Relaxed structures from a DFT study of the L12 Al3Sc(111) / 3 atomic planes of Ta-terminated rock-salt TaN(111) / L12 Al3Sc(111) junction

They can include metastable forms and reference structures, such as a clean host or a free molecule. Learned potentials proposed many of the starting structures, and made any amorphous part.

The stack (120 Al, 13 N, 40 Sc and 26 Ta atoms), relaxed in r2SCAN under constraints:
199
Lattice="11.4422 0 0 -5.7211 9.9092 0 0 0 40" pbc="T T F"
Al 1.43 0.826 6.5
Al 4.291 0.826 6.5
Al 7.151 0.826 6.5
Al 10.012 0.826 6.5
Sc 0 3.303 6.5
Al 2.861 3.303 6.5
Sc 5.721 3.303 6.5
Al 8.582 3.303 6.5
Al -1.43 5.78 6.5
Al 1.43 5.78 6.5
Al 4.291 5.78 6.5
Al 7.151 5.78 6.5
Sc -2.861 8.258 6.5
Al 0 8.258 6.5
Sc 2.861 8.258 6.5
Al 5.721 8.258 6.5
Al 0 1.652 8.868
Sc 2.861 1.652 8.868
Al 5.721 1.652 8.868
Sc 8.582 1.652 8.868
Al -1.43 4.129 8.868
Al 1.43 4.129 8.868
Al 4.291 4.129 8.868
Al 7.151 4.129 8.868
Al -2.861 6.606 8.868
Sc 0 6.606 8.868
Al 2.861 6.606 8.868
Sc 5.721 6.606 8.868
Al -4.291 9.083 8.868
Al -1.43 9.083 8.868
Al 1.43 9.083 8.868
Al 4.291 9.083 8.868
Al 1.411 2.478 11.248
Al 4.276 2.465 11.21
Al 7.179 2.466 11.215
Sc 2.849 4.953 11.245
Al 5.722 4.982 11.213
Al 4.283 7.444 11.244
Sc 0.001 0.003 11.292
Al -1.425 2.482 11.27
Sc -2.86 4.961 11.274
Al -0.005 4.962 11.269
Al -4.283 7.445 11.258
Al -1.422 7.431 11.273
Al 1.426 7.428 11.268
Al -2.86 9.899 11.262
Sc 0.013 9.903 11.262
Al 2.869 9.904 11.257
Sc 5.745 3.312 13.473
Al 4.27 5.773 13.543
Al 4.33 0.813 13.578
Al 7.176 0.823 13.624
Al 2.843 3.267 13.566
Al 8.587 3.343 13.626
Al 1.439 5.755 13.646
Al 7.156 5.804 13.638
Al 5.714 8.259 13.64
Al 1.44 0.818 13.668
Al 10.009 0.838 13.682
Sc -0.02 3.31 13.72
Al -1.443 5.785 13.654
Sc 2.864 8.236 13.702
Sc -2.831 8.268 13.725
Al 0.023 8.27 13.663
Al 4.275 4.064 15.665
Al 5.801 1.794 15.799
Sc 2.98 1.552 15.929
Al 6.981 4.228 15.946
Sc 5.527 6.629 15.912
Sc 8.599 1.784 15.981
Sc -0.012 6.57 16.007
Al -4.334 9.05 16.097
Al 4.211 9.138 16.143
Al 0.059 1.655 16.196
Al 1.437 3.942 16.182
Al 2.778 6.323 16.21
Al 1.561 9.122 16.207
Al -1.144 9.181 16.206
Al -1.581 4.228 16.264
Al -2.973 6.707 16.25
Ta 5.183 1.308 18.349
Ta 4.441 4.525 18.278
Ta 5.706 9.757 18.338
Ta -2.678 9.029 18.444
Ta 2.037 2.215 18.532
Ta 7.601 3.562 18.478
Ta -1.676 5.901 18.546
Ta 6.732 6.703 18.505
Ta 3.6 7.491 18.497
Ta 0.415 8.218 18.514
Ta 8.353 0.491 18.555
Ta -0.933 2.832 18.605
Ta 1.33 5.263 18.555
N 5.713 3.211 19.464
N 6.508 0.212 19.636
N 3.459 0.913 19.603
N 2.766 4.022 19.553
N 4.8 6.174 19.615
N -0.37 4.607 19.734
N 7.992 5.321 19.655
N 1.834 6.991 19.702
N -1.32 7.724 19.672
N -4.481 8.469 19.654
N 4.014 9.271 19.723
N 0.312 1.497 19.783
N 8.826 2.327 19.816
Ta 4.029 2.694 20.696
Ta 1.761 0.263 20.791
Ta 6.955 1.981 20.792
Ta 1.038 3.3 20.804
Ta 6.169 5.015 20.76
Ta -3.063 7.213 20.821
Ta 5.192 7.938 20.84
Ta 2.089 8.789 20.833
Ta -0.948 9.538 20.79
Ta 0.04 6.421 20.905
Ta -2.113 4.236 20.955
Ta 3.094 5.685 20.993
Ta 10.063 1.034 21.069
Al 4.585 1.252 23.067
Al 3.001 3.781 23.113
Al -1.514 6.16 23.127
Al 7.239 6.239 23.112
Al 0.32 8.636 23.074
Al 6.031 9.016 23.147
Al 1.607 1.499 23.19
Al 4.598 6.2 23.188
Al 7.537 1.133 23.274
Sc 5.911 3.657 23.323
Al 1.676 6.255 23.256
Sc -2.629 8.791 23.328
Sc 0.061 3.862 23.407
Sc 3.28 8.663 23.424
Al 8.7 3.57 23.457
Al 10.243 1.323 23.696
Sc 3.081 2.119 25.615
Al 4.497 4.586 25.638
Sc 0.169 7.067 25.599
Sc 5.924 7.09 25.632
Al 5.912 2.077 25.673
Al -1.275 4.608 25.743
Al 1.619 4.606 25.66
Al 7.334 4.593 25.678
Al -2.681 7.064 25.657
Al 3.07 7.068 25.701
Al 1.628 9.528 25.674
Al -4.097 9.578 25.687
Al -1.218 9.551 25.681
Sc 8.75 2.108 25.835
Al 0.215 2.162 25.773
Al 4.51 9.552 25.796
Sc 5.923 0.463 28.044
Sc 3.061 5.417 28.035
Al 8.781 0.443 28.109
Sc 0.213 0.469 28.084
Al 3.068 0.461 28.06
Al 1.651 2.944 28.08
Al 4.49 2.941 28.052
Al -1.221 2.955 28.113
Al 7.326 2.955 28.103
Sc -2.675 5.426 28.056
Al 0.198 5.43 28.06
Al 5.915 5.423 28.065
Al -4.085 7.902 28.059
Al -1.237 7.9 28.051
Al 1.623 7.886 28.065
Al 4.501 7.884 28.089
Al 1.631 1.293 30.455
Al 4.491 1.293 30.455
Al 7.352 1.293 30.455
Al 10.212 1.293 30.455
Sc 0.2 3.77 30.455
Al 3.061 3.77 30.455
Sc 5.922 3.77 30.455
Al 8.782 3.77 30.455
Al -1.23 6.247 30.455
Al 1.631 6.247 30.455
Al 4.491 6.247 30.455
Al 7.352 6.247 30.455
Sc -2.66 8.725 30.455
Al 0.2 8.725 30.455
Sc 3.061 8.725 30.455
Al 5.922 8.725 30.455
Al 0.2 2.118 32.824
Sc 3.061 2.118 32.824
Al 5.922 2.118 32.824
Sc 8.782 2.118 32.824
Al -1.23 4.596 32.824
Al 1.631 4.596 32.824
Al 4.491 4.596 32.824
Al 7.352 4.596 32.824
Al -2.66 7.073 32.824
Sc 0.2 7.073 32.824
Al 3.061 7.073 32.824
Sc 5.922 7.073 32.824
Al -4.09 9.55 32.824
Al -1.23 9.55 32.824
Al 1.631 9.55 32.824
Al 4.491 9.55 32.824

The stack (120 Al, 13 N, 40 Sc and 26 Ta atoms), relaxed in r2SCAN under constraints:
199
Lattice="11.4422 0 0 -5.7211 9.9092 0 0 0 40" pbc="T T F"
Al 1.43 0.826 6.5
Al 4.291 0.826 6.5
Al 7.151 0.826 6.5
Al 10.012 0.826 6.5
Sc 0 3.303 6.5
Al 2.861 3.303 6.5
Sc 5.721 3.303 6.5
Al 8.582 3.303 6.5
Al -1.43 5.78 6.5
Al 1.43 5.78 6.5
Al 4.291 5.78 6.5
Al 7.151 5.78 6.5
Sc -2.861 8.258 6.5
Al 0 8.258 6.5
Sc 2.861 8.258 6.5
Al 5.721 8.258 6.5
Al 0 1.652 8.868
Sc 2.861 1.652 8.868
Al 5.721 1.652 8.868
Sc 8.582 1.652 8.868
Al -1.43 4.129 8.868
Al 1.43 4.129 8.868
Al 4.291 4.129 8.868
Al 7.151 4.129 8.868
Al -2.861 6.606 8.868
Sc 0 6.606 8.868
Al 2.861 6.606 8.868
Sc 5.721 6.606 8.868
Al -4.291 9.083 8.868
Al -1.43 9.083 8.868
Al 1.43 9.083 8.868
Al 4.291 9.083 8.868
Al 1.45 2.472 11.21
Al 9.993 2.465 11.213
Al -0.001 4.983 11.218
Sc -5.711 9.899 11.242
Al -2.848 9.891 11.245
Al 2.856 9.893 11.238
Al 4.3 2.483 11.262
Al 7.139 2.478 11.259
Sc 2.861 4.969 11.264
Al 5.721 4.961 11.273
Sc 8.58 4.95 11.278
Al -1.431 7.432 11.274
Al 1.432 7.439 11.258
Al 4.299 7.429 11.267
Al 7.151 7.422 11.267
Sc -0.001 9.908 11.29
Al 10.03 0.81 13.534
Sc -0.018 3.322 13.48
Al 1.478 0.831 13.556
Al 7.156 0.816 13.63
Al 2.855 3.346 13.579
Al 8.565 3.296 13.649
Al -1.463 5.766 13.638
Al 1.424 5.799 13.632
Al 7.16 5.768 13.649
Al 5.745 8.278 13.645
Al 4.297 0.84 13.663
Sc 5.704 3.325 13.724
Al 4.274 5.794 13.666
Sc -2.849 8.238 13.718
Al -0.003 8.247 13.685
Sc 2.881 8.267 13.696
Al 0.058 1.648 15.643
Al 1.251 4.107 15.824
Sc 8.65 1.444 15.906
Sc 2.887 1.81 15.921
Al -1.445 3.898 16.01
Sc -0.103 6.548 15.989
Sc 5.786 6.614 16.004
Al 5.766 1.625 16.075
Al 1.436 8.974 16.141
Al 4.069 4.334 16.198
Al 2.785 6.7 16.207
Al -1.447 9.135 16.204
Al 4.593 9.14 16.197
Al -4.119 9.193 16.166
Al 7.135 3.982 16.25
Al -2.847 6.456 16.266
Ta 5.919 0.094 18.331
Ta -0.355 1.64 18.263
Ta 5.027 3.106 18.425
Ta 2.06 3.875 18.354
Ta 2.834 0.684 18.527
Ta 8.084 2.512 18.498
Ta -1.099 4.825 18.507
Ta 7.229 5.53 18.542
Ta 4.171 6.194 18.509
Ta 3.204 9.317 18.49
Ta 1.166 7.014 18.558
Ta -1.932 7.707 18.621
Ta 6.272 8.458 18.552
N 0.904 0.418 19.546
N 0.146 3.371 19.486
N 9.481 1.096 19.61
N 6.416 1.834 19.632
N 3.259 2.565 19.593
N 2.336 5.572 19.649
N 8.61 4.303 19.675
N 5.473 4.938 19.663
N -3.757 7.31 19.732
N 4.53 8.041 19.693
N 1.464 8.779 19.715
N -0.642 6.504 19.838
N -1.4 9.456 19.78
Ta 1.436 2.169 20.704
Ta 7.742 0.558 20.834
Ta 4.673 1.416 20.772
Ta 9.78 2.861 20.766
Ta 6.776 3.681 20.816
Ta 3.717 4.345 20.782
Ta 0.603 5.05 20.817
Ta 2.861 7.363 20.826
Ta -3.331 9.191 20.797
Ta 5.918 6.77 20.901
Ta -2.557 6 20.97
Ta 5.026 9.78 20.994
Ta -0.141 8.234 21.061
Al 0.949 0.741 23.121
Al 6.352 0.736 23.127
Al 8.16 3.176 23.117
Al 2.35 3.421 23.059
Al 6.878 5.542 23.127
Al 3.81 5.894 23.074
Al 3.622 0.685 23.158
Al 9.51 0.903 23.183
Sc -0.394 3.328 23.335
Sc 5.159 3.263 23.32
Al 0.949 5.98 23.313
Al 5.18 8.252 23.25
Sc -3.383 8.067 23.404
Sc 2.296 8.433 23.418
Al -1.747 5.77 23.5
Al -0.555 8.23 23.682
Al -0.493 1.63 25.639
Sc 2.352 1.639 25.607
Sc 8.065 1.609 25.629
Sc 5.242 6.551 25.6
Al 5.201 1.599 25.68
Al -1.92 4.078 25.692
Al 0.967 4.111 25.686
Al 3.786 4.108 25.675
Al 6.672 4.083 25.658
Al -3.351 6.53 25.745
Al 2.381 6.581 25.675
Al -4.793 9.037 25.661
Al 3.79 9.061 25.695
Sc -0.478 6.555 25.844
Al -1.975 9.046 25.769
Al 0.916 9.066 25.79
Sc 2.366 4.926 28.046
Sc 5.226 9.878 28.034
Al 0.935 2.444 28.051
Al 6.647 2.448 28.057
Al 9.514 2.437 28.067
Al 3.795 2.454 28.057
Al -0.495 4.894 28.106
Al 5.225 4.915 28.051
Sc 8.085 4.908 28.06
Al -1.946 7.404 28.114
Al 0.953 7.412 28.111
Al 3.807 7.399 28.066
Al 6.646 7.394 28.063
Al -3.369 9.895 28.079
Sc -0.507 9.887 28.082
Al 2.369 9.893 28.086
Al 0.934 0.793 30.456
Al 3.795 0.793 30.456
Al 6.655 0.793 30.456
Al 9.516 0.793 30.456
Sc -0.496 3.27 30.456
Al 2.365 3.27 30.456
Sc 5.225 3.27 30.456
Al 8.086 3.27 30.456
Al -1.926 5.748 30.456
Al 0.934 5.748 30.456
Al 3.795 5.748 30.456
Al 6.655 5.748 30.456
Sc -3.356 8.225 30.456
Al -0.496 8.225 30.456
Sc 2.365 8.225 30.456
Al 5.225 8.225 30.456
Al -0.496 1.619 32.825
Sc 2.365 1.619 32.825
Al 5.225 1.619 32.825
Sc 8.086 1.619 32.825
Al -1.926 4.096 32.825
Al 0.934 4.096 32.825
Al 3.795 4.096 32.825
Al 6.655 4.096 32.825
Al -3.356 6.573 32.825
Sc -0.496 6.573 32.825
Al 2.365 6.573 32.825
Sc 5.225 6.573 32.825
Al -4.787 9.051 32.825
Al -1.926 9.051 32.825
Al 0.934 9.051 32.825
Al 3.795 9.051 32.825

The stack (120 Al, 13 N, 40 Sc and 26 Ta atoms), relaxed in r2SCAN under constraints:
199
Lattice="11.4422 0 0 -5.7211 9.9092 0 0 0 40" pbc="T T F"
Al 1.43 0.826 6.5
Al 4.291 0.826 6.5
Al 7.151 0.826 6.5
Al 10.012 0.826 6.5
Sc 0 3.303 6.5
Al 2.861 3.303 6.5
Sc 5.721 3.303 6.5
Al 8.582 3.303 6.5
Al -1.43 5.78 6.5
Al 1.43 5.78 6.5
Al 4.291 5.78 6.5
Al 7.151 5.78 6.5
Sc -2.861 8.258 6.5
Al 0 8.258 6.5
Sc 2.861 8.258 6.5
Al 5.721 8.258 6.5
Al 0 1.652 8.868
Sc 2.861 1.652 8.868
Al 5.721 1.652 8.868
Sc 8.582 1.652 8.868
Al -1.43 4.129 8.868
Al 1.43 4.129 8.868
Al 4.291 4.129 8.868
Al 7.151 4.129 8.868
Al -2.861 6.606 8.868
Sc 0 6.606 8.868
Al 2.861 6.606 8.868
Sc 5.721 6.606 8.868
Al -4.291 9.083 8.868
Al -1.43 9.083 8.868
Al 1.43 9.083 8.868
Al 4.291 9.083 8.868
Al 2.86 0.027 11.214
Al -1.407 7.423 11.212
Al 1.442 7.438 11.248
Al 7.131 7.418 11.215
Sc 5.726 0.015 11.253
Al 8.582 0.009 11.268
Al 1.427 2.482 11.268
Al 4.297 2.492 11.254
Al 7.16 2.48 11.267
Al 10.011 2.471 11.272
Sc -2.852 4.947 11.26
Al 0.011 4.94 11.253
Al 5.72 4.946 11.258
Sc 2.862 4.957 11.294
Al 4.283 7.432 11.256
Sc 5.715 9.906 11.268
Sc -2.864 8.261 13.476
Al 1.404 0.806 13.598
Al 4.28 0.859 13.595
Al -1.396 5.778 13.594
Al 7.177 5.769 13.582
Al 0.002 8.295 13.562
Al 5.708 8.25 13.635
Al 7.134 0.84 13.652
Al 10.016 0.808 13.657
Sc 0.002 3.276 13.727
Al 2.855 3.3 13.675
Sc 5.742 3.322 13.714
Al 8.599 3.326 13.66
Al 1.433 5.795 13.654
Al 4.304 5.78 13.661
Sc 2.843 8.274 13.697
Al -1.529 9.106 15.738
Al -2.76 6.647 15.762
Sc 0.062 6.77 15.914
Al -4.231 8.913 15.874
Sc 2.732 1.597 15.952
Sc 8.588 1.68 16.01
Sc 5.812 6.484 15.958
Al 1.426 4.208 16.121
Al 2.922 6.645 16.114
Al -0.031 1.365 16.23
Al 5.583 1.743 16.209
Al 4.286 4.064 16.167
Al -1.282 4.196 16.237
Al 4.25 8.95 16.203
Al 1.206 9.307 16.178
Al 7.37 4.203 16.258
Ta 2.869 5.045 18.32
Ta -3.458 6.537 18.353
Ta -1.022 8.85 18.356
Ta -4.189 9.77 18.414
Ta 9.854 0.53 18.5
Ta 3.872 2.124 18.54
Ta 0.678 2.777 18.474
Ta -0.258 5.63 18.512
Ta 4.903 7.425 18.53
Ta 1.915 8.043 18.469
Ta 6.842 1.238 18.558
Ta 8.907 3.478 18.587
Ta 5.92 4.355 18.58
N -2.835 8.366 19.474
N -2.075 5.335 19.591
N 0.195 7.464 19.571
N 5.509 9.154 19.615
N 5.034 0.745 19.66
N 1.994 1.593 19.65
N -1.162 2.245 19.706
N 4.152 3.935 19.75
N 1.205 4.628 19.655
N 6.422 6.065 19.73
N 3.142 6.772 19.666
N 2.352 9.806 19.67
N 7.182 3.034 19.847
Ta -1.573 7.045 20.74
Ta -4.56 7.921 20.734
Ta 3.226 0.252 20.763
Ta 0.214 0.96 20.821
Ta -0.556 3.975 20.79
Ta 4.605 5.769 20.809
Ta 3.669 8.623 20.847
Ta 0.474 9.275 20.781
Ta 8.536 1.63 20.907
Ta 2.432 3.357 20.852
Ta 5.369 2.549 20.965
Ta 7.805 4.863 20.968
Ta 1.478 6.355 21
Al 10.099 0.125 23.09
Al 3.141 2.092 23.143
Al 0.096 2.45 23.117
Al -3.023 7.196 23.063
Al 5.628 7.203 23.083
Al -1.237 9.656 23.111
Al 1.424 4.754 23.207
Al 2.92 7.192 23.2
Al 0.061 7.335 23.154
Sc -4.242 9.72 23.31
Al 8.577 2.486 23.447
Sc 4.284 4.629 23.406
Sc -1.466 4.915 23.363
Sc 1.614 9.802 23.369
Al 5.876 2.293 23.582
Al 7.106 4.752 23.558
Sc 1.503 3.125 25.623
Sc -1.396 8.077 25.607
Al 1.491 8.099 25.646
Sc 4.344 8.122 25.594
Al 2.933 0.649 25.668
Al 5.788 0.63 25.726
Al 0.051 0.681 25.664
Al 8.663 0.684 25.722
Al -1.362 3.148 25.686
Al -2.83 5.63 25.739
Al 0.043 5.619 25.66
Al 2.914 5.604 25.667
Al 5.742 5.62 25.727
Al -4.252 8.073 25.661
Al 4.345 3.103 25.758
Sc 7.21 3.138 25.845
Sc 1.484 6.442 28.027
Al 5.778 8.927 28.049
Al 1.485 1.48 28.053
Sc 4.341 1.473 28.068
Al 7.207 1.462 28.107
Sc 10.074 1.492 28.053
Al 0.064 3.966 28.065
Al 2.904 3.96 28.072
Al 5.753 3.975 28.109
Al 8.657 3.98 28.106
Al -1.374 6.452 28.063
Al 4.336 6.458 28.067
Sc 7.198 6.451 28.061
Al -2.814 8.918 28.054
Al 0.049 8.906 28.067
Al 2.92 8.916 28.053
Al 0.055 2.314 30.452
Al 2.916 2.314 30.452
Al 5.776 2.314 30.452
Al 8.637 2.314 30.452
Sc -1.375 4.791 30.452
Al 1.486 4.791 30.452
Sc 4.346 4.791 30.452
Al 7.207 4.791 30.452
Al -2.805 7.268 30.452
Al 0.055 7.268 30.452
Al 2.916 7.268 30.452
Al 5.776 7.268 30.452
Sc -4.236 9.746 30.452
Al -1.375 9.746 30.452
Sc 1.486 9.746 30.452
Al 4.346 9.746 30.452
Al 0.055 0.662 32.821
Al 2.916 0.662 32.821
Al 5.776 0.662 32.821
Al 8.637 0.662 32.821
Al -1.375 3.14 32.821
Sc 1.486 3.14 32.821
Al 4.346 3.14 32.821
Sc 7.207 3.14 32.821
Al -2.805 5.617 32.821
Al 0.055 5.617 32.821
Al 2.916 5.617 32.821
Al 5.776 5.617 32.821
Al -4.236 8.094 32.821
Sc -1.375 8.094 32.821
Al 1.486 8.094 32.821
Sc 4.346 8.094 32.821

One of the parted halves (60 Al, 13 N, 20 Sc and 26 Ta atoms), relaxed in r2SCAN with the first 32 atoms held:
119
Lattice="11.4422 0 0 -5.7211 9.9092 0 0 0 40" pbc="T T F"
Al 1.43 0.826 6.5
Al 4.291 0.826 6.5
Al 7.151 0.826 6.5
Al 10.012 0.826 6.5
Sc 0 3.303 6.5
Al 2.861 3.303 6.5
Sc 5.721 3.303 6.5
Al 8.582 3.303 6.5
Al -1.43 5.78 6.5
Al 1.43 5.78 6.5
Al 4.291 5.78 6.5
Al 7.151 5.78 6.5
Sc -2.861 8.258 6.5
Al 0 8.258 6.5
Sc 2.861 8.258 6.5
Al 5.721 8.258 6.5
Al 0 1.652 8.868
Sc 2.861 1.652 8.868
Al 5.721 1.652 8.868
Sc 8.582 1.652 8.868
Al -1.43 4.129 8.868
Al 1.43 4.129 8.868
Al 4.291 4.129 8.868
Al 7.151 4.129 8.868
Al -2.861 6.606 8.868
Sc 0 6.606 8.868
Al 2.861 6.606 8.868
Sc 5.721 6.606 8.868
Al -4.291 9.083 8.868
Al -1.43 9.083 8.868
Al 1.43 9.083 8.868
Al 4.291 9.083 8.868
Al 1.456 2.466 11.214
Al 9.992 2.463 11.215
Al 0 4.982 11.215
Sc 5.723 0.001 11.293
Al 4.301 2.48 11.262
Al 7.138 2.477 11.255
Sc 2.863 4.964 11.263
Al 5.72 4.96 11.268
Sc 8.574 4.952 11.262
Al -1.433 7.439 11.263
Al 1.438 7.444 11.255
Al 4.3 7.43 11.268
Al 7.15 7.426 11.267
Sc -5.712 9.902 11.258
Al -2.85 9.897 11.253
Al 2.859 9.898 11.258
Sc 0.003 3.305 13.467
Al 1.463 0.821 13.602
Al 10.041 0.811 13.579
Al 2.862 3.337 13.594
Al 8.566 3.283 13.61
Al -1.453 5.766 13.591
Al 1.425 5.805 13.616
Al 4.293 0.837 13.667
Al 7.167 0.82 13.663
Sc 5.703 3.318 13.711
Al 4.273 5.787 13.655
Al 7.161 5.758 13.653
Sc -2.858 8.233 13.711
Al -0.005 8.252 13.667
Sc 2.889 8.267 13.709
Al 5.742 8.275 13.654
Al 0.084 1.722 15.757
Al -1.41 4.013 15.787
Al 1.303 4.158 15.808
Sc 8.683 1.536 15.951
Sc 2.903 1.786 15.956
Sc -0.132 6.584 15.959
Sc 5.733 6.6 15.996
Al 5.784 1.656 16.125
Al 1.433 9.02 16.135
Al -1.47 9.126 16.14
Al 7.133 3.978 16.207
Al 4.089 4.293 16.213
Al -2.898 6.355 16.219
Al 2.762 6.698 16.205
Al -4.15 9.143 16.204
Al 4.548 9.163 16.213
Ta 0.03 9.901 18.321
Ta -0.505 1.467 18.361
Ta 1.893 3.715 18.393
Ta -1.238 4.686 18.382
Ta 4.839 2.985 18.509
Ta 4.052 6.049 18.539
Ta -2.096 7.609 18.524
Ta 6.127 8.343 18.542
Ta 3.086 9.205 18.525
Ta 2.664 0.584 18.573
Ta 7.816 2.385 18.564
Ta 7.079 5.402 18.553
Ta 1.065 6.924 18.566
N 0.027 3.278 19.48
N 0.796 0.285 19.619
N 9.244 1.064 19.64
N 8.517 4.139 19.599
N 2.265 5.454 19.615
N 6.124 1.677 19.705
N 3.121 2.473 19.655
N 5.316 4.762 19.702
N -0.791 6.368 19.664
N -3.882 7.146 19.708
N 4.384 7.88 19.703
N 1.304 8.735 19.708
N -1.609 9.375 19.715
Ta 1.319 2.04 20.727
Ta 9.752 2.807 20.737
Ta 0.489 5.025 20.722
Ta 7.529 0.517 20.824
Ta 4.424 1.261 20.839
Ta 6.665 3.558 20.793
Ta 3.539 4.303 20.841
Ta -2.593 5.806 20.833
Ta 5.757 6.597 20.827
Ta 2.671 7.334 20.797
Ta -0.395 8.112 20.84
Ta -3.505 8.899 20.802
Ta 4.881 9.67 20.832

One of the parted halves (60 Al and 20 Sc atoms), relaxed in r2SCAN with the first 32 atoms held:
80
Lattice="11.4422 0 0 -5.7211 9.9092 0 0 0 40" pbc="T T F"
Al 0.934 0.793 30.456
Al 3.795 0.793 30.456
Al 6.655 0.793 30.456
Al 9.516 0.793 30.456
Sc -0.496 3.27 30.456
Al 2.365 3.27 30.456
Sc 5.225 3.27 30.456
Al 8.086 3.27 30.456
Al -1.926 5.748 30.456
Al 0.934 5.748 30.456
Al 3.795 5.748 30.456
Al 6.655 5.748 30.456
Sc -3.356 8.225 30.456
Al -0.496 8.225 30.456
Sc 2.365 8.225 30.456
Al 5.225 8.225 30.456
Al -0.496 1.619 32.825
Sc 2.365 1.619 32.825
Al 5.225 1.619 32.825
Sc 8.086 1.619 32.825
Al -1.926 4.096 32.825
Al 0.934 4.096 32.825
Al 3.795 4.096 32.825
Al 6.655 4.096 32.825
Al -3.356 6.573 32.825
Sc -0.496 6.573 32.825
Al 2.365 6.573 32.825
Sc 5.225 6.573 32.825
Al -4.787 9.051 32.825
Al -1.926 9.051 32.825
Al 0.934 9.051 32.825
Al 3.795 9.051 32.825
Al 0.911 0.781 23.204
Al 3.813 0.777 23.21
Al 6.631 0.782 23.204
Al 9.534 0.778 23.209
Al 2.36 3.294 23.206
Al 8.081 3.294 23.207
Al -1.95 5.736 23.205
Al 0.953 5.733 23.209
Al 3.771 5.737 23.205
Al 6.674 5.732 23.209
Al -0.502 8.249 23.207
Al 5.22 8.249 23.208
Sc -0.499 3.269 23.373
Sc 5.222 3.269 23.373
Sc -3.36 8.224 23.373
Sc 2.361 8.225 23.373
Al -0.498 1.594 25.664
Sc 2.364 1.618 25.732
Al 5.223 1.594 25.664
Sc 8.085 1.618 25.732
Al -1.947 4.107 25.666
Al 0.953 4.107 25.664
Al 3.774 4.107 25.666
Al 6.674 4.107 25.664
Al -3.358 6.548 25.664
Al 2.363 6.549 25.664
Sc -0.497 6.573 25.732
Sc 5.225 6.573 25.732
Al -4.808 9.062 25.666
Al -1.908 9.061 25.664
Al 0.913 9.062 25.666
Al 3.813 9.061 25.664
Al 0.93 2.446 28.078
Al 3.798 2.446 28.078
Al 6.651 2.446 28.078
Al 9.519 2.447 28.078
Al -0.497 4.917 28.078
Sc 2.364 4.921 28.062
Al 5.224 4.917 28.078
Sc 8.085 4.921 28.062
Al -1.931 7.401 28.078
Al 0.938 7.401 28.078
Al 3.79 7.401 28.078
Al 6.659 7.401 28.078
Al -3.358 9.871 28.078
Sc -0.497 9.876 28.061
Al 2.364 9.871 28.078
Sc 5.224 9.876 28.062
